Relaxed surfaces of Ca3Al2O6 (R-3m)

Miller indices refer to the conventional cell with roughly a = 10.8 Å, c = 13.2 Å. A slab's termination, or an adsorbate's site, needn't be the most stable one. Unless it was free, the lattice is the bulk crystal's, which may come from another functional.

A (10-11) slab (12 Al, 18 Ca and 36 O atoms), relaxed in r2SCAN with the first 26 atoms held:
66
Lattice="7.6834 0 0 0.02 7.6833 0 0 0 30.3866" pbc="T T F"
Al 2.157 1.96 13.056
Al 5.737 5.531 13.056
Al 5.566 2.123 13.218
O 3.862 1.8 13.378
O 5.893 3.826 13.378
Ca 1.844 5.855 13.38
O 1.608 0.427 13.603
O 1.622 3.532 13.597
O 4.167 6.071 13.597
O 7.272 6.077 13.603
O 6.116 1.572 14.75
Ca 0.03 3.822 15.193
Ca 3.872 3.822 15.193
Ca 0.04 7.663 15.193
Ca 3.882 7.663 15.193
O 1.628 6.072 15.636
O 0.471 1.566 16.784
O 3.576 1.572 16.79
O 6.122 4.112 16.79
O 6.136 7.216 16.784
Ca 5.899 1.789 17.007
O 1.85 3.817 17.009
O 3.882 5.843 17.009
Al 2.177 5.52 17.168
Al 2.006 2.112 17.331
Al 5.586 5.683 17.331
O 2.306 5.695 7.843
Ca 3.62 7.422 7.835
Ca 3.569 3.861 8.016
O 3.217 1.737 8.575
O 5.676 7.266 8.649
O 5.52 4.214 9.155
Ca 5.799 1.759 9.348
Al 2.111 5.587 9.614
O 0.213 1.954 9.661
Al 5.317 5.894 9.688
Al 1.932 2.146 9.757
O 2.152 3.863 9.799
O 3.619 6.392 9.984
Ca 7.484 4.063 10.874
O 1.02 5.978 10.882
O 2.206 1.466 11.333
O 5.897 5.986 11.338
Ca 0.063 0.126 11.554
O 5.884 1.43 11.649
Ca 3.988 0.044 11.745
Ca 0.005 0.022 18.694
O 1.508 5.969 18.719
Ca 0.026 3.936 18.921
O 1.801 1.622 18.999
O 6.259 5.826 18.985
Ca 3.906 0.185 19.1
O 5.946 1.305 19.364
O 5.884 3.773 20.564
Al 5.619 5.507 20.592
Al 1.996 1.904 20.729
O 4.076 6.242 20.705
Al 5.363 2.127 20.825
O 3.699 1.763 20.878
Ca 1.978 5.838 20.903
O 1.283 3.514 21.039
O 1.274 0.409 21.367
O 6.86 5.844 21.848
O 6.141 1.863 22.399
Ca 7.24 3.732 22.358
Ca 7.259 0.106 22.597

A (10-11) slab (12 Al, 18 Ca and 36 O atoms), relaxed in r2SCAN with the first 25 atoms held:
66
Lattice="7.6834 0 0 0.02 7.6833 0 0 0 28.9767" pbc="T T F"
Al 2.177 5.52 11.623
Al 2.006 2.112 11.785
Al 5.586 5.683 11.785
O 1.641 6.058 13.195
O 1.85 1.785 13.489
Ca 0.04 3.812 13.489
O 5.913 5.838 13.489
Ca 0.05 7.653 13.489
Ca 3.892 7.653 13.489
O 6.122 1.566 13.783
Al 2.177 1.94 15.193
Al 5.757 5.511 15.193
Al 5.586 2.103 15.356
O 3.882 1.78 15.516
O 5.913 3.806 15.516
Ca 1.864 5.835 15.518
O 1.628 0.407 15.74
O 1.641 3.512 15.735
O 4.187 6.051 15.735
O 7.292 6.057 15.74
O 6.136 1.552 16.888
Ca 0.05 3.802 17.331
Ca 3.892 3.802 17.331
Ca 0.06 7.643 17.331
Ca 3.902 7.643 17.331
O 3.886 1.739 6.639
O 5.954 3.802 6.639
Al 5.304 2.386 7.315
Al 2.483 1.834 7.603
Al 5.863 5.205 7.603
Ca 2.006 5.692 7.812
O 1.974 0.321 8.175
O 7.377 5.71 8.175
O 2.122 3.338 8.365
O 4.36 5.57 8.365
O 5.529 2.16 9.014
Ca 0.117 7.586 9.544
Ca 0.255 3.796 9.758
Ca 3.907 7.438 9.758
Ca 3.929 3.765 9.942
O 1.66 6.039 10.057
O 0.487 1.629 11.024
O 6.073 7.201 11.024
O 3.564 1.498 11.253
O 6.196 4.123 11.253
Ca 5.894 1.794 11.469
O 1.897 3.814 11.47
O 3.884 5.796 11.47
O 1.725 5.974 17.757
O 3.468 1.86 18.559
O 5.835 4.22 18.559
O 0.448 1.624 18.818
O 6.078 7.239 18.818
Ca 5.791 1.897 19.137
O 1.667 3.865 19.409
Al 2.157 5.541 19.405
O 3.834 6.026 19.409
Al 1.979 2.123 19.494
Al 5.575 5.71 19.494
Ca 7.62 0.064 20.855
O 1.567 6.132 20.932
O 2.023 1.405 21.08
O 6.294 5.664 21.08
Ca 0.098 4.12 21.193
Ca 3.583 7.596 21.193
O 6.071 1.617 21.302

A (21-31) slab (18 Al, 27 Ca and 54 O atoms), relaxed in r2SCAN with the first 36 atoms held:
99
Lattice="7.6834 0 0 -0.0599 17.1626 0 0 0 25.2319" pbc="T T F"
O 1.548 11.517 10.843
O 3.782 16.348 10.95
Al 1.946 7.429 10.994
O 5.853 3.334 11.139
Ca 5.839 7.863 11.14
O 0.411 8.161 11.239
O 3.516 8.154 11.237
Al 5.486 16.131 11.237
Al 2.077 16.349 11.31
O 1.582 3.269 11.5
O 1.542 14.701 11.529
O 5.813 14.536 11.857
Ca 3.832 1.711 11.951
Ca 7.673 1.711 11.951
O 1.79 6.049 12.046
Ca 3.802 10.292 11.951
Ca 7.643 10.292 11.951
O 6.082 0.152 12.403
O 6.062 5.883 12.373
Al 5.526 4.236 12.593
Al 2.117 4.454 12.666
O 4.088 12.431 12.666
O 7.192 12.423 12.663
O 1.81 0.088 12.764
Ca 1.764 12.721 12.763
Al 5.657 13.156 12.908
O 3.822 4.237 12.953
O 6.056 9.067 13.06
O 1.548 10.604 13.574
Ca 3.812 6.857 13.671
Ca 7.653 6.857 13.671
Ca 7.623 15.438 13.671
O 6.076 3.11 13.768
O 1.568 4.647 14.282
Al 1.966 0.558 14.434
O 3.802 9.477 14.389
O 0.379 15.16 7.445
O 3.853 6.265 7.576
O 3.491 15.117 7.629
O 5.51 9.88 7.744
Ca 5.81 14.446 7.777
Al 1.908 14.455 7.762
Al 5.35 5.777 8.236
O 1.644 10.022 8.218
Al 2.365 5.867 8.325
Ca 3.572 8.906 8.401
O 5.779 4.186 8.469
O 1.44 4.508 8.564
Ca 7.605 17.066 8.619
Ca 7.483 8.889 8.734
O 1.873 13.046 8.701
Ca 3.806 16.997 8.864
Al 5.447 11.04 9.044
O 6.339 6.839 9.09
O 5.842 12.783 9.118
O 1.858 7.213 9.202
Al 2.075 11.358 9.206
O 7.226 1.928 9.321
Ca 1.843 2.533 9.391
O 4.124 1.961 9.454
Al 5.69 2.767 9.479
O 5.891 16.041 9.466
O 3.777 11.127 9.598
O 1.718 0.168 9.888
Ca 7.571 5.116 10.276
O 6.178 10.062 10.286
Ca 7.616 13.326 10.541
Ca 3.82 13.419 10.504
O 3.47 1.439 14.254
Ca 5.708 0.891 14.542
O 5.912 14.013 14.477
O 1.328 14.057 14.495
Al 5.511 9.336 14.667
O 0.276 0.876 14.798
Al 2.14 9.655 14.855
O 1.434 7.995 15.069
Ca 3.887 3.394 15.315
O 6.017 7.76 15.439
Ca 7.587 3.127 15.667
O 4.135 5.724 15.729
O 6.159 10.491 15.791
Ca 7.562 12.61 15.821
O 2.243 16.598 15.764
Al 2.023 14.806 15.915
Al 5.731 6.191 16.077
Al 5.218 14.461 16.081
O 3.518 14.021 16.222
O 5.515 16.223 16.243
Ca 1.814 5.388 16.325
O 7.165 5.383 16.409
O 1.829 10.5 16.39
Ca 4.144 11.79 16.401
O 5.51 2.04 16.456
O 2.048 3.196 16.649
Ca 0.083 9.149 16.583
Ca 3.974 0.602 16.907
Ca 7.611 16.763 16.879
O 5.795 13.102 17.021
O 0.648 14.769 16.974

A (11-20) slab (12 Al, 18 Ca and 36 O atoms), relaxed in r2SCAN with the first 27 atoms held:
66
Lattice="7.6834 0 0 -0.0399 10.8517 0 0 0 25.9052" pbc="T T F"
Ca 0 0 11.515
Al 1.966 2.407 11.515
Ca 5.859 2.865 11.515
O 0.431 3.179 11.515
O 3.536 3.171 11.515
Ca -0.02 5.426 11.515
Ca 3.822 5.426 11.515
O 4.108 7.681 11.515
O 7.212 7.672 11.515
Ca 1.784 7.987 11.515
Al 5.677 8.445 11.515
O 1.81 1.431 12.95
O 6.076 4.615 12.955
O 1.568 6.236 12.955
O 5.833 9.421 12.95
O 6.082 1.378 13.313
O 1.562 9.474 13.313
Al 2.137 0.115 14.044
Al 5.506 10.737 14.044
O 3.822 5.426 14.086
Ca -0.01 2.713 14.235
Ca 3.832 2.713 14.235
Ca -0.03 8.139 14.235
Ca 3.812 8.139 14.235
O 3.842 0 14.385
Al 5.526 5.311 14.427
Al 2.117 5.541 14.427
O 1.746 7.293 8.004
O 0.435 0.264 8.16
O 1.628 4.046 8.201
O 5.815 7.424 8.41
Ca 0.01 8.666 8.588
O 3.57 10.545 8.557
O 3.885 5.442 8.661
Al 2.047 5.683 8.651
Ca 0.088 2.629 8.836
Al 5.546 5.806 8.793
Ca 3.632 8.157 8.771
Ca 3.555 3.133 9.009
Al 1.908 0.088 9.056
Al 5.075 0.143 9.339
O 5.542 1.76 9.487
O 6.264 4.581 9.719
O 2.009 1.601 9.946
O 1.445 9.666 10.163
O 5.838 9.778 10.232
O 1.921 5.94 10.367
O 1.676 3.972 15.094
O 6.072 6.798 15.175
O 5.994 3.928 15.376
O 6.155 10.026 15.484
O 1.59 0.707 15.632
O 1.611 6.717 15.654
O 3.462 8.608 16.483
O 4.165 2.357 16.652
Ca 7.383 5.43 16.652
Al 1.893 8.03 16.728
Ca 4.129 0.034 16.766
Ca 1.853 2.57 16.846
O 7.287 2.345 17.048
Al 5.71 3.229 17.022
Ca 7.4 0.034 17.158
Ca 5.722 8.301 17.258
O 0.405 8.542 17.299
O 5.893 4.708 17.925
O 5.535 10.188 18.159
